Relaxed surfaces of VPt2Be (P4/mmm)

Miller indices refer to the conventional cell with roughly a = 2.7 Å, c = 6.8 Å. A slab's termination, or an adsorbate's site, needn't be the most stable one. Unless it was free, the lattice is the bulk crystal's, which may come from another functional.

A (001) slab with O added as an adsorbate (Be12OPt24V12), relaxed in RPBE with the first 27 atoms held:
49
Lattice="2.762 5.5232 0 -5.524 5.5232 0 0 0 28.3205" pbc="T T F"
Be -2.762 2.762 6.457
Be 0 2.762 6.457
Be -2.762 8.285 6.457
Pt -4.143 4.174 7.594
Pt -1.381 4.174 7.594
Pt 1.381 4.174 7.594
Pt -4.143 6.873 7.594
Pt -1.381 6.873 7.594
Pt 1.381 6.873 7.594
V -2.762 2.762 9.446
V 0 2.762 9.446
V -2.762 8.285 9.446
V 0 0 9.509
V -2.762 5.523 9.509
V 0 5.523 9.509
Pt -1.381 1.385 11.406
Pt -1.381 4.138 11.406
Pt 1.381 4.138 11.406
Pt -4.143 6.909 11.406
Pt -1.381 6.909 11.406
Pt -1.381 9.661 11.406
Be 0 0 12.899
Be -2.762 2.762 12.921
Be 0 2.762 12.921
Be -2.762 5.523 12.899
Be 0 5.523 12.899
Be -2.762 8.285 12.921
Pt -1.38 4.145 14.413
Pt 1.384 4.145 14.417
Pt -4.146 4.15 14.409
Pt -4.146 6.901 14.416
Pt -1.382 6.901 14.412
Pt 1.384 6.896 14.409
V -0.007 2.742 16.333
V -2.754 8.304 16.333
V -0.001 8.284 16.31
V 0 0 16.402
V -2.78 5.529 16.37
V 0.019 5.518 16.37
Pt -1.384 4.095 18.123
Pt -1.377 6.951 18.126
Pt -4.113 4.146 18.24
Pt 1.352 6.9 18.241
Pt 1.353 4.126 18.254
Pt -4.115 6.92 18.254
Be 0 0 19.358
Be -2.66 5.532 19.688
Be -0.102 5.512 19.687
O -1.381 5.525 20.482
